Relaxed surfaces of Si10Hf5NbAs2 (P21/m)

Miller indices refer to the conventional cell with roughly a = 22.6 Å, b = 3.6 Å, c = 7.2 Å, beta = 90.1°. A slab's termination, or an adsorbate's site, needn't be the most stable one. Unless it was free, the lattice is the bulk crystal's, which may come from another functional.

A (100) slab (4 As, 10 Hf, 2 Nb and 20 Si atoms), relaxed in r2SCAN:
36
Lattice="3.6121 0 0 0 7.2398 0 0 0 35.8895" pbc="T T F"
As 0.903 2.476 7.572
As 0.903 6.261 7.57
Hf 2.709 4.366 8.483
Nb 2.709 0.747 8.584
Si 0.903 0.747 10.59
Si 2.709 2.554 10.583
Si 0.903 4.367 10.579
Si 2.709 6.177 10.582
Hf 0.903 2.559 12.713
Hf 0.903 6.173 12.714
Si 2.709 0.746 13.466
Si 2.709 4.365 13.476
Si 2.709 2.553 15.03
Si 2.709 6.178 15.03
Hf 0.903 0.746 15.827
Hf 0.903 4.366 15.826
Si 2.709 0.745 17.944
Si 0.903 2.555 17.947
Si 2.709 4.366 17.943
Si 0.903 6.176 17.946
Hf 2.709 2.556 20.064
Hf 2.709 6.176 20.063
Si 0.903 0.744 20.86
Si 0.903 4.368 20.86
Si 0.903 2.556 22.413
Si 0.903 6.176 22.424
Hf 2.709 0.749 23.176
Hf 2.709 4.363 23.176
Si 0.903 0.744 25.307
Si 2.709 2.554 25.31
Si 0.903 4.367 25.307
Si 2.709 6.174 25.3
Nb 0.903 6.174 27.305
Hf 0.903 2.555 27.407
As 2.709 0.66 28.32
As 2.709 4.445 28.317

A (100) slab with H added as an adsorbate (8 As, 1 H, 20 Hf, 4 Nb and 40 Si atoms), relaxed in r2SCAN with the first 56 atoms held:
73
Lattice="7.2242 0 0 0 7.2398 0 0 0 35.8895" pbc="T T F"
As 0.903 2.476 6.322
As 4.515 2.476 6.322
As 0.903 6.261 6.32
As 4.515 6.261 6.32
Hf 2.709 4.366 7.233
Hf 6.321 4.366 7.233
Nb 2.709 0.747 7.334
Nb 6.321 0.747 7.334
Si 0.903 0.747 9.34
Si 4.515 0.747 9.34
Si 2.709 2.554 9.333
Si 6.321 2.554 9.333
Si 0.903 4.367 9.329
Si 4.515 4.367 9.329
Si 2.709 6.177 9.332
Si 6.321 6.177 9.332
Hf 0.903 2.559 11.463
Hf 4.515 2.559 11.463
Hf 0.903 6.173 11.464
Hf 4.515 6.173 11.464
Si 2.709 0.746 12.216
Si 6.321 0.746 12.216
Si 2.709 4.365 12.226
Si 6.321 4.365 12.226
Si 2.709 2.553 13.78
Si 6.321 2.553 13.78
Si 2.709 6.178 13.78
Si 6.321 6.178 13.78
Hf 0.903 0.746 14.577
Hf 4.515 0.746 14.577
Hf 0.903 4.366 14.576
Hf 4.515 4.366 14.576
Si 2.709 0.745 16.694
Si 6.321 0.745 16.694
Si 0.903 2.555 16.697
Si 4.515 2.555 16.697
Si 2.709 4.366 16.693
Si 6.321 4.366 16.693
Si 0.903 6.176 16.696
Si 4.515 6.176 16.696
Hf 2.709 2.556 18.814
Hf 6.321 2.556 18.814
Hf 2.709 6.176 18.813
Hf 6.321 6.176 18.813
Si 0.903 0.744 19.61
Si 4.515 0.744 19.61
Si 0.903 4.368 19.61
Si 4.515 4.368 19.61
Si 0.903 2.556 21.163
Si 4.515 2.556 21.163
Si 0.903 6.176 21.174
Si 4.515 6.176 21.174
Hf 2.709 0.749 21.926
Hf 6.321 0.749 21.926
Hf 2.709 4.363 21.926
Hf 6.321 4.363 21.926
Si 2.709 6.168 24.044
Si 6.321 6.177 24.05
Si 0.899 0.743 24.055
Si 4.519 0.743 24.055
Si 2.709 2.553 24.063
Si 6.321 2.55 24.054
Si 0.906 4.365 24.052
Si 4.512 4.365 24.052
Hf 0.882 2.581 26.149
Hf 4.537 2.581 26.149
Nb 0.879 6.155 26.054
Nb 4.539 6.155 26.054
As 2.709 0.68 27.083
As 6.321 0.664 27.079
As 6.321 4.443 27.096
As 2.709 4.471 27.087
H 2.709 0.49 28.581

A (100) slab with OH added as an adsorbate (8 As, 1 H, 20 Hf, 4 Nb, 1 O and 40 Si atoms), relaxed in r2SCAN with the first 56 atoms held:
74
Lattice="7.2242 0 0 0 7.2398 0 0 0 35.8895" pbc="T T F"
As 0.903 2.476 6.322
As 4.515 2.476 6.322
As 0.903 6.261 6.32
As 4.515 6.261 6.32
Hf 2.709 4.366 7.233
Hf 6.321 4.366 7.233
Nb 2.709 0.747 7.334
Nb 6.321 0.747 7.334
Si 0.903 0.747 9.34
Si 4.515 0.747 9.34
Si 2.709 2.554 9.333
Si 6.321 2.554 9.333
Si 0.903 4.367 9.329
Si 4.515 4.367 9.329
Si 2.709 6.177 9.332
Si 6.321 6.177 9.332
Hf 0.903 2.559 11.463
Hf 4.515 2.559 11.463
Hf 0.903 6.173 11.464
Hf 4.515 6.173 11.464
Si 2.709 0.746 12.216
Si 6.321 0.746 12.216
Si 2.709 4.365 12.226
Si 6.321 4.365 12.226
Si 2.709 2.553 13.78
Si 6.321 2.553 13.78
Si 2.709 6.178 13.78
Si 6.321 6.178 13.78
Hf 0.903 0.746 14.577
Hf 4.515 0.746 14.577
Hf 0.903 4.366 14.576
Hf 4.515 4.366 14.576
Si 2.709 0.745 16.694
Si 6.321 0.745 16.694
Si 0.903 2.555 16.697
Si 4.515 2.555 16.697
Si 2.709 4.366 16.693
Si 6.321 4.366 16.693
Si 0.903 6.176 16.696
Si 4.515 6.176 16.696
Hf 2.709 2.556 18.814
Hf 6.321 2.556 18.814
Hf 2.709 6.176 18.813
Hf 6.321 6.176 18.813
Si 0.903 0.744 19.61
Si 4.515 0.744 19.61
Si 0.903 4.368 19.61
Si 4.515 4.368 19.61
Si 0.903 2.556 21.163
Si 4.515 2.556 21.163
Si 0.903 6.176 21.174
Si 4.515 6.176 21.174
Hf 2.709 0.749 21.926
Hf 6.321 0.749 21.926
Hf 2.709 4.363 21.926
Hf 6.321 4.363 21.926
Si 0.901 4.36 24.044
Si 4.517 4.36 24.045
Si 6.321 6.19 24.014
Si 0.914 0.734 24.097
Si 4.504 0.734 24.097
Si 6.321 2.544 24.057
Si 2.709 2.562 24.054
Si 2.709 6.173 24.069
Nb 0.835 6.109 26.043
Nb 4.584 6.109 26.043
Hf 0.915 2.617 26.181
Hf 4.503 2.616 26.182
As 6.322 0.713 27.038
As 6.321 4.401 27.094
As 2.709 4.542 27.231
O 2.708 1.854 27.313
As 2.709 6.858 27.762
H 2.707 2.252 28.194

A (100) slab with OH added as an adsorbate (8 As, 1 H, 20 Hf, 4 Nb, 1 O and 40 Si atoms), relaxed in r2SCAN with the first 56 atoms held:
74
Lattice="7.2242 0 0 0 7.2398 0 0 0 35.8895" pbc="T T F"
As 0.903 2.476 6.322
As 4.515 2.476 6.322
As 0.903 6.261 6.32
As 4.515 6.261 6.32
Hf 2.709 4.366 7.233
Hf 6.321 4.366 7.233
Nb 2.709 0.747 7.334
Nb 6.321 0.747 7.334
Si 0.903 0.747 9.34
Si 4.515 0.747 9.34
Si 2.709 2.554 9.333
Si 6.321 2.554 9.333
Si 0.903 4.367 9.329
Si 4.515 4.367 9.329
Si 2.709 6.177 9.332
Si 6.321 6.177 9.332
Hf 0.903 2.559 11.463
Hf 4.515 2.559 11.463
Hf 0.903 6.173 11.464
Hf 4.515 6.173 11.464
Si 2.709 0.746 12.216
Si 6.321 0.746 12.216
Si 2.709 4.365 12.226
Si 6.321 4.365 12.226
Si 2.709 2.553 13.78
Si 6.321 2.553 13.78
Si 2.709 6.178 13.78
Si 6.321 6.178 13.78
Hf 0.903 0.746 14.577
Hf 4.515 0.746 14.577
Hf 0.903 4.366 14.576
Hf 4.515 4.366 14.576
Si 2.709 0.745 16.694
Si 6.321 0.745 16.694
Si 0.903 2.555 16.697
Si 4.515 2.555 16.697
Si 2.709 4.366 16.693
Si 6.321 4.366 16.693
Si 0.903 6.176 16.696
Si 4.515 6.176 16.696
Hf 2.709 2.556 18.814
Hf 6.321 2.556 18.814
Hf 2.709 6.176 18.813
Hf 6.321 6.176 18.813
Si 0.903 0.744 19.61
Si 4.515 0.744 19.61
Si 0.903 4.368 19.61
Si 4.515 4.368 19.61
Si 0.903 2.556 21.163
Si 4.515 2.556 21.163
Si 0.903 6.176 21.174
Si 4.515 6.176 21.174
Hf 2.709 0.749 21.926
Hf 6.321 0.749 21.926
Hf 2.709 4.363 21.926
Hf 6.321 4.363 21.926
Si 2.709 6.17 24.043
Si 0.901 0.744 24.056
Si 4.516 0.744 24.056
Si 6.321 2.549 24.057
Si 2.709 2.552 24.064
Si 0.907 4.365 24.053
Si 4.511 4.365 24.053
Si 6.321 6.18 24.05
Nb 0.879 6.156 26.049
Nb 4.538 6.156 26.05
Hf 0.878 2.586 26.153
Hf 4.539 2.586 26.153
As 2.708 0.668 27.032
As 6.321 0.668 27.082
As 6.321 4.447 27.106
As 2.708 4.477 27.119
O 2.705 0.573 28.839
H 2.704 6.883 29.103

A (100) slab (8 As, 20 Hf, 4 Nb and 40 Si atoms), relaxed in r2SCAN with the first 56 atoms held:
72
Lattice="7.2242 0 0 0 7.2398 0 0 0 35.8895" pbc="T T F"
As 0.903 2.476 6.322
As 4.515 2.476 6.322
As 0.903 6.261 6.32
As 4.515 6.261 6.32
Hf 2.709 4.366 7.233
Hf 6.321 4.366 7.233
Nb 2.709 0.747 7.334
Nb 6.321 0.747 7.334
Si 0.903 0.747 9.34
Si 4.515 0.747 9.34
Si 2.709 2.554 9.333
Si 6.321 2.554 9.333
Si 0.903 4.367 9.329
Si 4.515 4.367 9.329
Si 2.709 6.177 9.332
Si 6.321 6.177 9.332
Hf 0.903 2.559 11.463
Hf 4.515 2.559 11.463
Hf 0.903 6.173 11.464
Hf 4.515 6.173 11.464
Si 2.709 0.746 12.216
Si 6.321 0.746 12.216
Si 2.709 4.365 12.226
Si 6.321 4.365 12.226
Si 2.709 2.553 13.78
Si 6.321 2.553 13.78
Si 2.709 6.178 13.78
Si 6.321 6.178 13.78
Hf 0.903 0.746 14.577
Hf 4.515 0.746 14.577
Hf 0.903 4.366 14.576
Hf 4.515 4.366 14.576
Si 2.709 0.745 16.694
Si 6.321 0.745 16.694
Si 0.903 2.555 16.697
Si 4.515 2.555 16.697
Si 2.709 4.366 16.693
Si 6.321 4.366 16.693
Si 0.903 6.176 16.696
Si 4.515 6.176 16.696
Hf 2.709 2.556 18.814
Hf 6.321 2.556 18.814
Hf 2.709 6.176 18.813
Hf 6.321 6.176 18.813
Si 0.903 0.744 19.61
Si 4.515 0.744 19.61
Si 0.903 4.368 19.61
Si 4.515 4.368 19.61
Si 0.903 2.556 21.163
Si 4.515 2.556 21.163
Si 0.903 6.176 21.174
Si 4.515 6.176 21.174
Hf 2.709 0.749 21.926
Hf 6.321 0.749 21.926
Hf 2.709 4.363 21.926
Hf 6.321 4.363 21.926
Si 6.321 2.563 24.024
Si 0.903 4.366 24.036
Si 4.515 4.366 24.036
Si 6.321 6.198 24.015
Si 0.909 0.736 24.097
Si 4.51 0.736 24.097
Si 2.709 2.549 24.117
Si 2.709 6.172 24.075
Nb 0.838 6.096 26.04
Nb 4.581 6.096 26.04
Hf 0.764 2.634 26.137
Hf 4.654 2.634 26.137
As 6.321 0.719 27.079
As 2.709 4.413 27.146
As 6.321 4.467 27.161
As 2.709 6.767 27.836

A (100) slab (8 As, 20 Hf, 4 Nb and 40 Si atoms), relaxed in HSE06+D4 with the first 56 atoms held:
72
Lattice="7.2242 0 0 0 7.2398 0 0 0 35.8895" pbc="T T F"
As 0.903 2.476 6.322
As 4.515 2.476 6.322
As 0.903 6.261 6.32
As 4.515 6.261 6.32
Hf 2.709 4.366 7.233
Hf 6.321 4.366 7.233
Nb 2.709 0.747 7.334
Nb 6.321 0.747 7.334
Si 0.903 0.747 9.34
Si 4.515 0.747 9.34
Si 2.709 2.554 9.333
Si 6.321 2.554 9.333
Si 0.903 4.367 9.329
Si 4.515 4.367 9.329
Si 2.709 6.177 9.332
Si 6.321 6.177 9.332
Hf 0.903 2.559 11.463
Hf 4.515 2.559 11.463
Hf 0.903 6.173 11.464
Hf 4.515 6.173 11.464
Si 2.709 0.746 12.216
Si 6.321 0.746 12.216
Si 2.709 4.365 12.226
Si 6.321 4.365 12.226
Si 2.709 2.553 13.78
Si 6.321 2.553 13.78
Si 2.709 6.178 13.78
Si 6.321 6.178 13.78
Hf 0.903 0.746 14.577
Hf 4.515 0.746 14.577
Hf 0.903 4.366 14.576
Hf 4.515 4.366 14.576
Si 2.709 0.745 16.694
Si 6.321 0.745 16.694
Si 0.903 2.555 16.697
Si 4.515 2.555 16.697
Si 2.709 4.366 16.693
Si 6.321 4.366 16.693
Si 0.903 6.176 16.696
Si 4.515 6.176 16.696
Hf 2.709 2.556 18.814
Hf 6.321 2.556 18.814
Hf 2.709 6.176 18.813
Hf 6.321 6.176 18.813
Si 0.903 0.744 19.61
Si 4.515 0.744 19.61
Si 0.903 4.368 19.61
Si 4.515 4.368 19.61
Si 0.903 2.556 21.163
Si 4.515 2.556 21.163
Si 0.903 6.176 21.174
Si 4.515 6.176 21.174
Hf 2.709 0.749 21.926
Hf 6.321 0.749 21.926
Hf 2.709 4.363 21.926
Hf 6.321 4.363 21.926
Si 0.903 0.744 24.039
Si 4.515 0.744 24.039
Si 2.709 2.555 24.031
Si 6.321 2.555 24.031
Si 0.903 4.367 24.038
Si 4.515 4.367 24.038
Si 2.709 6.175 24.026
Si 6.321 6.175 24.026
Nb 0.903 6.174 26.001
Nb 4.515 6.174 26.001
Hf 0.903 2.555 26.107
Hf 4.515 2.555 26.107
As 2.709 0.647 26.986
As 6.321 0.647 26.986
As 2.709 4.461 26.985
As 6.321 4.461 26.985

A (100) slab with H added as an adsorbate (8 As, 1 H, 20 Hf, 4 Nb and 40 Si atoms), relaxed in HSE06+D4 with the first 56 atoms held:
73
Lattice="7.2242 0 0 0 7.2398 0 0 0 35.8895" pbc="T T F"
As 0.903 2.476 6.322
As 4.515 2.476 6.322
As 0.903 6.261 6.32
As 4.515 6.261 6.32
Hf 2.709 4.366 7.233
Hf 6.321 4.366 7.233
Nb 2.709 0.747 7.334
Nb 6.321 0.747 7.334
Si 0.903 0.747 9.34
Si 4.515 0.747 9.34
Si 2.709 2.554 9.333
Si 6.321 2.554 9.333
Si 0.903 4.367 9.329
Si 4.515 4.367 9.329
Si 2.709 6.177 9.332
Si 6.321 6.177 9.332
Hf 0.903 2.559 11.463
Hf 4.515 2.559 11.463
Hf 0.903 6.173 11.464
Hf 4.515 6.173 11.464
Si 2.709 0.746 12.216
Si 6.321 0.746 12.216
Si 2.709 4.365 12.226
Si 6.321 4.365 12.226
Si 2.709 2.553 13.78
Si 6.321 2.553 13.78
Si 2.709 6.178 13.78
Si 6.321 6.178 13.78
Hf 0.903 0.746 14.577
Hf 4.515 0.746 14.577
Hf 0.903 4.366 14.576
Hf 4.515 4.366 14.576
Si 2.709 0.745 16.694
Si 6.321 0.745 16.694
Si 0.903 2.555 16.697
Si 4.515 2.555 16.697
Si 2.709 4.366 16.693
Si 6.321 4.366 16.693
Si 0.903 6.176 16.696
Si 4.515 6.176 16.696
Hf 2.709 2.556 18.814
Hf 6.321 2.556 18.814
Hf 2.709 6.176 18.813
Hf 6.321 6.176 18.813
Si 0.903 0.744 19.61
Si 4.515 0.744 19.61
Si 0.903 4.368 19.61
Si 4.515 4.368 19.61
Si 0.903 2.556 21.163
Si 4.515 2.556 21.163
Si 0.903 6.176 21.174
Si 4.515 6.176 21.174
Hf 2.709 0.749 21.926
Hf 6.321 0.749 21.926
Hf 2.709 4.363 21.926
Hf 6.321 4.363 21.926
Si 0.9 0.742 24.031
Si 4.518 0.742 24.031
Si 6.321 2.549 24.027
Si 2.709 2.555 24.038
Si 0.905 4.367 24.03
Si 4.513 4.367 24.03
Si 2.709 6.169 24.02
Si 6.321 6.177 24.023
Nb 0.876 6.158 25.997
Nb 4.542 6.158 25.997
Hf 0.881 2.581 26.106
Hf 4.537 2.581 26.106
As 2.709 0.671 27.002
As 6.321 0.653 26.992
As 2.709 4.488 26.987
As 6.321 4.454 27.04
H 2.709 0.476 28.498

A (100) slab with OH added as an adsorbate (8 As, 1 H, 20 Hf, 4 Nb, 1 O and 40 Si atoms), relaxed in HSE06+D4 with the first 56 atoms held:
74
Lattice="7.2242 0 0 0 7.2398 0 0 0 35.8895" pbc="T T F"
As 0.903 2.476 6.322
As 4.515 2.476 6.322
As 0.903 6.261 6.32
As 4.515 6.261 6.32
Hf 2.709 4.366 7.233
Hf 6.321 4.366 7.233
Nb 2.709 0.747 7.334
Nb 6.321 0.747 7.334
Si 0.903 0.747 9.34
Si 4.515 0.747 9.34
Si 2.709 2.554 9.333
Si 6.321 2.554 9.333
Si 0.903 4.367 9.329
Si 4.515 4.367 9.329
Si 2.709 6.177 9.332
Si 6.321 6.177 9.332
Hf 0.903 2.559 11.463
Hf 4.515 2.559 11.463
Hf 0.903 6.173 11.464
Hf 4.515 6.173 11.464
Si 2.709 0.746 12.216
Si 6.321 0.746 12.216
Si 2.709 4.365 12.226
Si 6.321 4.365 12.226
Si 2.709 2.553 13.78
Si 6.321 2.553 13.78
Si 2.709 6.178 13.78
Si 6.321 6.178 13.78
Hf 0.903 0.746 14.577
Hf 4.515 0.746 14.577
Hf 0.903 4.366 14.576
Hf 4.515 4.366 14.576
Si 2.709 0.745 16.694
Si 6.321 0.745 16.694
Si 0.903 2.555 16.697
Si 4.515 2.555 16.697
Si 2.709 4.366 16.693
Si 6.321 4.366 16.693
Si 0.903 6.176 16.696
Si 4.515 6.176 16.696
Hf 2.709 2.556 18.814
Hf 6.321 2.556 18.814
Hf 2.709 6.176 18.813
Hf 6.321 6.176 18.813
Si 0.903 0.744 19.61
Si 4.515 0.744 19.61
Si 0.903 4.368 19.61
Si 4.515 4.368 19.61
Si 0.903 2.556 21.163
Si 4.515 2.556 21.163
Si 0.903 6.176 21.174
Si 4.515 6.176 21.174
Hf 2.709 0.749 21.926
Hf 6.321 0.749 21.926
Hf 2.709 4.363 21.926
Hf 6.321 4.363 21.926
Si 6.321 2.545 24.029
Si 2.709 2.568 24.03
Si 0.898 4.361 24.023
Si 4.521 4.361 24.023
Si 2.709 6.174 24.041
Si 6.321 6.197 23.982
Si 0.913 0.731 24.07
Si 4.506 0.731 24.07
Nb 0.828 6.119 25.988
Nb 4.59 6.119 25.988
Hf 0.913 2.614 26.146
Hf 4.505 2.614 26.146
As 6.321 0.703 26.976
As 6.321 4.415 27.027
As 2.709 4.567 27.109
O 2.709 1.874 27.283
As 2.709 6.885 27.667
H 2.709 2.295 28.151

A (100) slab with OH added as an adsorbate (8 As, 1 H, 20 Hf, 4 Nb, 1 O and 40 Si atoms), relaxed in HSE06+D4 with the first 56 atoms held:
74
Lattice="7.2242 0 0 0 7.2398 0 0 0 35.8895" pbc="T T F"
As 0.903 2.476 6.322
As 4.515 2.476 6.322
As 0.903 6.261 6.32
As 4.515 6.261 6.32
Hf 2.709 4.366 7.233
Hf 6.321 4.366 7.233
Nb 2.709 0.747 7.334
Nb 6.321 0.747 7.334
Si 0.903 0.747 9.34
Si 4.515 0.747 9.34
Si 2.709 2.554 9.333
Si 6.321 2.554 9.333
Si 0.903 4.367 9.329
Si 4.515 4.367 9.329
Si 2.709 6.177 9.332
Si 6.321 6.177 9.332
Hf 0.903 2.559 11.463
Hf 4.515 2.559 11.463
Hf 0.903 6.173 11.464
Hf 4.515 6.173 11.464
Si 2.709 0.746 12.216
Si 6.321 0.746 12.216
Si 2.709 4.365 12.226
Si 6.321 4.365 12.226
Si 2.709 2.553 13.78
Si 6.321 2.553 13.78
Si 2.709 6.178 13.78
Si 6.321 6.178 13.78
Hf 0.903 0.746 14.577
Hf 4.515 0.746 14.577
Hf 0.903 4.366 14.576
Hf 4.515 4.366 14.576
Si 2.709 0.745 16.694
Si 6.321 0.745 16.694
Si 0.903 2.555 16.697
Si 4.515 2.555 16.697
Si 2.709 4.366 16.693
Si 6.321 4.366 16.693
Si 0.903 6.176 16.696
Si 4.515 6.176 16.696
Hf 2.709 2.556 18.814
Hf 6.321 2.556 18.814
Hf 2.709 6.176 18.813
Hf 6.321 6.176 18.813
Si 0.903 0.744 19.61
Si 4.515 0.744 19.61
Si 0.903 4.368 19.61
Si 4.515 4.368 19.61
Si 0.903 2.556 21.163
Si 4.515 2.556 21.163
Si 0.903 6.176 21.174
Si 4.515 6.176 21.174
Hf 2.709 0.749 21.926
Hf 6.321 0.749 21.926
Hf 2.709 4.363 21.926
Hf 6.321 4.363 21.926
Si 0.9 0.744 24.031
Si 4.518 0.744 24.031
Si 6.321 2.548 24.027
Si 2.709 2.554 24.04
Si 0.906 4.366 24.03
Si 4.512 4.366 24.03
Si 2.709 6.169 24.018
Si 6.321 6.179 24.021
Nb 0.875 6.158 25.994
Nb 4.543 6.158 25.993
Hf 0.878 2.586 26.109
Hf 4.54 2.586 26.11
As 2.71 0.658 26.957
As 6.322 0.657 26.995
As 2.709 4.494 27.01
As 6.321 4.461 27.043
O 2.716 0.569 28.754
H 2.677 6.887 29.031
